Relaxed structures from a DFT study of Ta(C2H5)I4 adsorbed on Al-terminated Al3Ta(110)

They can include metastable forms and reference structures, such as a clean host or a free molecule. Learned potentials proposed many of the starting structures, and made any amorphous part.

A slab (Al66C2H5I4Ta19, net moment 1 μB), relaxed in rev-vdW-DF2 with the first 48 atoms held:
96
Lattice="10.8783 0 0 -2.7196 12.8247 0 0 0 27.5" pbc="T T F"
Al 1.36 2.138 6
Al 4.079 2.138 6
Al 6.799 2.138 6
Al 9.518 2.138 6
Al -1.36 6.412 6
Al 1.36 6.412 6
Al 4.079 6.412 6
Al 6.799 6.412 6
Al -1.36 10.687 6
Al 1.36 10.687 6
Al 4.079 10.687 6
Al 6.799 10.687 6
Al 0 0 7.36
Ta 2.72 0 7.36
Al 5.439 0 7.36
Ta 8.159 0 7.36
Ta 0 4.275 7.36
Al 2.72 4.275 7.36
Ta 5.439 4.275 7.36
Al 8.159 4.275 7.36
Al 0 8.55 7.36
Ta 2.72 8.55 7.36
Al 5.439 8.55 7.36
Ta 8.159 8.55 7.36
Al 1.36 2.138 8.72
Al 4.079 2.138 8.72
Al 6.799 2.138 8.72
Al 9.518 2.138 8.72
Al -1.36 6.412 8.72
Al 1.36 6.412 8.72
Al 4.079 6.412 8.72
Al 6.799 6.412 8.72
Al -1.36 10.687 8.72
Al 1.36 10.687 8.72
Al 4.079 10.687 8.72
Al 6.799 10.687 8.72
Ta 0 0 10.079
Al 2.72 0 10.079
Ta 5.439 0 10.079
Al 8.159 0 10.079
Al 0 4.275 10.079
Ta 2.72 4.275 10.079
Al 5.439 4.275 10.079
Ta 8.159 4.275 10.079
Ta 0 8.55 10.079
Al 2.72 8.55 10.079
Ta 5.439 8.55 10.079
Al 8.159 8.55 10.079
Al 1.361 2.136 11.405
Al 4.081 2.129 11.41
Al 6.8 2.129 11.439
Al 9.524 2.137 11.405
Al 1.359 6.416 11.418
Al 4.08 6.413 11.42
Al 6.796 6.406 11.418
Al 9.514 6.413 11.415
Al -1.359 10.69 11.409
Al 1.361 10.698 11.407
Al 4.08 10.694 11.433
Al 6.804 10.686 11.405
Ta 5.475 12.823 12.742
Ta -0.009 4.284 12.782
Ta 5.436 4.259 12.776
Ta 8.154 8.546 12.782
Ta 2.715 8.56 12.775
Ta 0.017 12.823 12.754
Al 0.025 0.001 13.036
Al 2.711 4.26 12.978
Al 8.149 4.269 13.017
Al 5.433 8.548 13.016
Al -0.008 8.569 12.979
Al 2.758 12.823 12.983
Al 9.514 2.115 14.023
Al 6.8 10.71 14.024
Al 1.32 2.138 14.085
Al 4.099 2.13 14.07
Al 1.367 6.418 14.058
Al 4.074 6.408 14.061
Al 6.782 6.401 14.056
Al 9.513 6.419 14.053
Al -1.39 10.694 14.097
Al 1.379 10.695 14.072
Al 6.801 2.148 14.193
Al 4.086 10.669 14.169
Ta 4.621 0.007 15.991
I 2.511 2.128 16.562
I -0.113 10.68 16.6
I 3.923 10.884 16.818
I 6.638 1.925 16.876
C 4.201 0.126 18.257
H 3.11 0.019 18.382
H 4.411 1.172 18.536
H 1.957 10.985 19.137
C 2.146 12.056 19.311
H 3.236 12.201 19.354
H 1.749 12.295 20.312

A slab (Al66C2H5I4Ta19), relaxed in rev-vdW-DF2 with the first 48 atoms held:
96
Lattice="10.8783 0 0 -2.7196 12.8247 0 0 0 27.5" pbc="T T F"
Al 1.36 2.138 6
Al 4.079 2.138 6
Al 6.799 2.138 6
Al 9.518 2.138 6
Al -1.36 6.412 6
Al 1.36 6.412 6
Al 4.079 6.412 6
Al 6.799 6.412 6
Al -1.36 10.687 6
Al 1.36 10.687 6
Al 4.079 10.687 6
Al 6.799 10.687 6
Al 0 0 7.36
Ta 2.72 0 7.36
Al 5.439 0 7.36
Ta 8.159 0 7.36
Ta 0 4.275 7.36
Al 2.72 4.275 7.36
Ta 5.439 4.275 7.36
Al 8.159 4.275 7.36
Al 0 8.55 7.36
Ta 2.72 8.55 7.36
Al 5.439 8.55 7.36
Ta 8.159 8.55 7.36
Al 1.36 2.138 8.72
Al 4.079 2.138 8.72
Al 6.799 2.138 8.72
Al 9.518 2.138 8.72
Al -1.36 6.412 8.72
Al 1.36 6.412 8.72
Al 4.079 6.412 8.72
Al 6.799 6.412 8.72
Al -1.36 10.687 8.72
Al 1.36 10.687 8.72
Al 4.079 10.687 8.72
Al 6.799 10.687 8.72
Ta 0 0 10.079
Al 2.72 0 10.079
Ta 5.439 0 10.079
Al 8.159 0 10.079
Al 0 4.275 10.079
Ta 2.72 4.275 10.079
Al 5.439 4.275 10.079
Ta 8.159 4.275 10.079
Ta 0 8.55 10.079
Al 2.72 8.55 10.079
Ta 5.439 8.55 10.079
Al 8.159 8.55 10.079
Al 1.359 2.148 11.412
Al 4.07 2.142 11.426
Al 6.798 2.132 11.408
Al 9.524 2.129 11.429
Al -1.358 6.404 11.417
Al 1.358 6.407 11.444
Al 4.084 6.416 11.383
Al 6.806 6.417 11.397
Al -1.359 10.686 11.422
Al 1.363 10.687 11.417
Al 4.081 10.69 11.413
Al 6.798 10.686 11.413
Ta 5.447 4.281 12.742
Ta 2.708 0.029 12.791
Ta 8.142 0.003 12.763
Ta 2.738 8.53 12.773
Ta 8.172 8.531 12.789
Ta 0.017 4.26 12.877
Al 8.148 4.272 12.935
Al 5.43 0.009 13.024
Al 10.855 0.003 12.971
Al 2.759 4.3 12.959
Al 0.006 8.53 13.017
Al 5.457 8.572 12.993
Al 6.781 2.149 14.04
Al 4.147 6.428 13.999
Al 6.805 6.4 14.035
Al 4.079 10.688 14.044
Al 1.369 2.072 14.1
Al 9.446 2.131 14.136
Al 4.11 2.167 14.148
Al 9.503 6.367 14.119
Al -1.353 10.697 14.072
Al 1.357 10.686 14.063
Al 6.808 10.692 14.061
Al 1.428 6.476 14.219
Ta 0.455 4.313 15.698
C 1.327 6.553 16.29
H 0.636 7.418 16.33
I 3.072 3.231 16.529
H 3.003 7.943 16.51
I 10.243 1.716 16.645
I 8.811 5.398 16.636
H 3.49 6.229 16.611
C 2.694 6.951 16.872
H 0.861 5.91 17.09
H 2.651 6.978 17.973
I 0.624 4.271 18.909

A slab (Al66C2H5I4Ta19), relaxed in rev-vdW-DF2 with the first 48 atoms held:
96
Lattice="10.8783 0 0 -2.7196 12.8247 0 0 0 27.5" pbc="T T F"
Al 1.36 2.138 6
Al 4.079 2.138 6
Al 6.799 2.138 6
Al 9.518 2.138 6
Al -1.36 6.412 6
Al 1.36 6.412 6
Al 4.079 6.412 6
Al 6.799 6.412 6
Al -1.36 10.687 6
Al 1.36 10.687 6
Al 4.079 10.687 6
Al 6.799 10.687 6
Al 0 0 7.36
Ta 2.72 0 7.36
Al 5.439 0 7.36
Ta 8.159 0 7.36
Ta 0 4.275 7.36
Al 2.72 4.275 7.36
Ta 5.439 4.275 7.36
Al 8.159 4.275 7.36
Al 0 8.55 7.36
Ta 2.72 8.55 7.36
Al 5.439 8.55 7.36
Ta 8.159 8.55 7.36
Al 1.36 2.138 8.72
Al 4.079 2.138 8.72
Al 6.799 2.138 8.72
Al 9.518 2.138 8.72
Al -1.36 6.412 8.72
Al 1.36 6.412 8.72
Al 4.079 6.412 8.72
Al 6.799 6.412 8.72
Al -1.36 10.687 8.72
Al 1.36 10.687 8.72
Al 4.079 10.687 8.72
Al 6.799 10.687 8.72
Ta 0 0 10.079
Al 2.72 0 10.079
Ta 5.439 0 10.079
Al 8.159 0 10.079
Al 0 4.275 10.079
Ta 2.72 4.275 10.079
Al 5.439 4.275 10.079
Ta 8.159 4.275 10.079
Ta 0 8.55 10.079
Al 2.72 8.55 10.079
Ta 5.439 8.55 10.079
Al 8.159 8.55 10.079
Al 1.36 2.141 11.417
Al 4.078 2.143 11.414
Al 6.802 2.133 11.419
Al 9.522 2.133 11.417
Al -1.354 6.407 11.395
Al 1.361 6.423 11.418
Al 4.078 6.418 11.443
Al 6.803 6.409 11.383
Al -1.36 10.693 11.409
Al 1.365 10.695 11.429
Al 4.079 10.677 11.413
Al 6.792 10.684 11.424
Ta 8.168 8.543 12.742
Ta 2.706 0.008 12.77
Ta 0.011 4.297 12.783
Ta 5.456 4.291 12.778
Ta 5.429 12.787 12.782
Al -0.009 8.554 12.939
Ta 2.737 8.566 12.877
Al 8.177 4.243 13
Al 2.725 4.306 13.014
Al 5.48 8.525 12.96
Al 2.699 12.82 12.969
Al 8.149 12.818 13.025
Al -1.353 6.423 14.032
Al 6.869 6.393 13.998
Al -1.377 10.678 14.04
Al 1.356 2.141 14.054
Al 4.089 2.143 14.058
Al 6.81 2.124 14.064
Al 9.516 2.129 14.064
Al 1.341 6.461 14.122
Al 1.289 10.696 14.138
Al 6.832 10.66 14.146
Al 4.092 10.753 14.101
Al 4.144 6.353 14.219
Ta 3.18 8.523 15.701
H 3.397 5.424 16.342
C 4.078 6.297 16.292
H 5.756 4.915 16.53
I 5.791 9.616 16.533
H 6.246 6.631 16.566
I 0.667 7.417 16.641
I 2.064 11.106 16.653
C 5.454 5.919 16.863
H 3.607 6.936 17.093
H 5.432 5.93 17.965
I 3.35 8.565 18.915

A slab (Al66C2H5I4Ta19, net moment 1 μB), relaxed in rev-vdW-DF2 with the first 48 atoms held:
96
Lattice="10.8783 0 0 -2.7196 12.8247 0 0 0 27.5" pbc="T T F"
Al 1.36 2.138 6
Al 4.079 2.138 6
Al 6.799 2.138 6
Al 9.518 2.138 6
Al -1.36 6.412 6
Al 1.36 6.412 6
Al 4.079 6.412 6
Al 6.799 6.412 6
Al -1.36 10.687 6
Al 1.36 10.687 6
Al 4.079 10.687 6
Al 6.799 10.687 6
Al 0 0 7.36
Ta 2.72 0 7.36
Al 5.439 0 7.36
Ta 8.159 0 7.36
Ta 0 4.275 7.36
Al 2.72 4.275 7.36
Ta 5.439 4.275 7.36
Al 8.159 4.275 7.36
Al 0 8.55 7.36
Ta 2.72 8.55 7.36
Al 5.439 8.55 7.36
Ta 8.159 8.55 7.36
Al 1.36 2.138 8.72
Al 4.079 2.138 8.72
Al 6.799 2.138 8.72
Al 9.518 2.138 8.72
Al -1.36 6.412 8.72
Al 1.36 6.412 8.72
Al 4.079 6.412 8.72
Al 6.799 6.412 8.72
Al -1.36 10.687 8.72
Al 1.36 10.687 8.72
Al 4.079 10.687 8.72
Al 6.799 10.687 8.72
Ta 0 0 10.079
Al 2.72 0 10.079
Ta 5.439 0 10.079
Al 8.159 0 10.079
Al 0 4.275 10.079
Ta 2.72 4.275 10.079
Al 5.439 4.275 10.079
Ta 8.159 4.275 10.079
Ta 0 8.55 10.079
Al 2.72 8.55 10.079
Ta 5.439 8.55 10.079
Al 8.159 8.55 10.079
Al 1.359 2.129 11.405
Al 4.079 2.135 11.404
Al 6.794 2.137 11.407
Al 9.518 2.131 11.44
Al -1.359 6.411 11.42
Al 1.359 6.409 11.418
Al 4.084 6.411 11.415
Al 6.802 6.417 11.418
Al -1.362 10.697 11.41
Al 1.359 10.69 11.408
Al 4.074 10.687 11.402
Al 6.797 10.696 11.432
Ta 2.702 0.002 12.749
Ta 8.124 -0.001 12.745
Ta 0.003 4.263 12.776
Ta 5.443 4.276 12.782
Ta 2.729 8.54 12.786
Ta 8.164 8.564 12.773
Al 10.841 0 12.983
Al 2.726 4.258 12.971
Al 8.165 4.272 13.02
Al 0.009 8.57 12.994
Al 5.449 8.551 13.012
Al 2.695 12.817 13.031
Al 6.801 2.112 14.028
Al 4.08 10.706 14.018
Al 1.337 2.127 14.072
Al 4.113 2.126 14.083
Al -1.355 6.415 14.06
Al 1.351 6.404 14.058
Al 4.086 6.404 14.054
Al 6.817 6.422 14.056
Al -1.375 10.698 14.069
Al 1.397 10.689 14.1
Al 9.514 2.158 14.189
Al 6.796 10.67 14.17
Ta -1.914 12.791 15.986
I 2.767 2.181 16.547
I 0.325 10.878 16.613
I 6.944 10.819 16.828
I 9.686 1.932 16.866
C -1.728 12.616 18.282
H -1.667 11.532 18.475
H 10.86 0.069 18.629
H 3.043 0.279 18.921
C 1.998 0.478 19.206
H 1.863 1.57 19.234
H 1.874 0.116 20.241

A slab (Al66C2H5I4Ta19), relaxed in rev-vdW-DF2 with the first 48 atoms held:
96
Lattice="10.8783 0 0 -2.7196 12.8247 0 0 0 27.5" pbc="T T F"
Al 1.36 2.138 6
Al 4.079 2.138 6
Al 6.799 2.138 6
Al 9.518 2.138 6
Al -1.36 6.412 6
Al 1.36 6.412 6
Al 4.079 6.412 6
Al 6.799 6.412 6
Al -1.36 10.687 6
Al 1.36 10.687 6
Al 4.079 10.687 6
Al 6.799 10.687 6
Al 0 0 7.36
Ta 2.72 0 7.36
Al 5.439 0 7.36
Ta 8.159 0 7.36
Ta 0 4.275 7.36
Al 2.72 4.275 7.36
Ta 5.439 4.275 7.36
Al 8.159 4.275 7.36
Al 0 8.55 7.36
Ta 2.72 8.55 7.36
Al 5.439 8.55 7.36
Ta 8.159 8.55 7.36
Al 1.36 2.138 8.72
Al 4.079 2.138 8.72
Al 6.799 2.138 8.72
Al 9.518 2.138 8.72
Al -1.36 6.412 8.72
Al 1.36 6.412 8.72
Al 4.079 6.412 8.72
Al 6.799 6.412 8.72
Al -1.36 10.687 8.72
Al 1.36 10.687 8.72
Al 4.079 10.687 8.72
Al 6.799 10.687 8.72
Ta 0 0 10.079
Al 2.72 0 10.079
Ta 5.439 0 10.079
Al 8.159 0 10.079
Al 0 4.275 10.079
Ta 2.72 4.275 10.079
Al 5.439 4.275 10.079
Ta 8.159 4.275 10.079
Ta 0 8.55 10.079
Al 2.72 8.55 10.079
Ta 5.439 8.55 10.079
Al 8.159 8.55 10.079
Al 1.363 2.131 11.417
Al 4.075 2.143 11.434
Al 6.804 2.141 11.406
Al 9.525 2.137 11.421
Al 1.36 6.412 11.425
Al 4.083 6.414 11.416
Al 6.8 6.414 11.416
Al 9.515 6.41 11.418
Al -1.357 10.684 11.448
Al 1.355 10.691 11.423
Al 4.071 10.683 11.419
Al 6.795 10.681 11.407
Ta 5.431 12.823 12.737
Ta 0.015 4.24 12.802
Ta 5.46 4.262 12.775
Ta 2.709 8.58 12.799
Ta 8.142 8.566 12.784
Ta 2.717 0.001 12.857
Al 5.46 0.005 12.918
Al 10.847 0.005 12.884
Al 2.737 4.257 12.989
Al 8.175 4.268 13.023
Al -0.015 8.575 12.979
Al 5.428 8.559 13.011
Al 6.835 2.116 14.046
Al 6.802 6.413 14.049
Al 1.367 2.13 14.118
Al 9.52 2.087 14.141
Al -1.347 6.416 14.069
Al 1.359 6.413 14.076
Al 4.073 6.41 14.062
Al 1.373 10.682 14.143
Al 4.082 10.73 14.11
Al 6.765 10.704 14.051
Al 4.16 2.156 14.174
Al -1.44 10.716 14.192
Ta 2.755 0 15.793
I -0.181 0.862 16.461
I 2.79 12.325 16.538
I -0.257 9.929 16.591
I 3.388 2.754 16.707
C -0.376 12.779 18.106
H -1.222 12.081 18.223
H 1.945 0.946 18.368
H 1.123 11.422 18.977
H 4.238 0.321 19.146
C 0.689 12.42 19.141
H 0.249 12.422 20.153
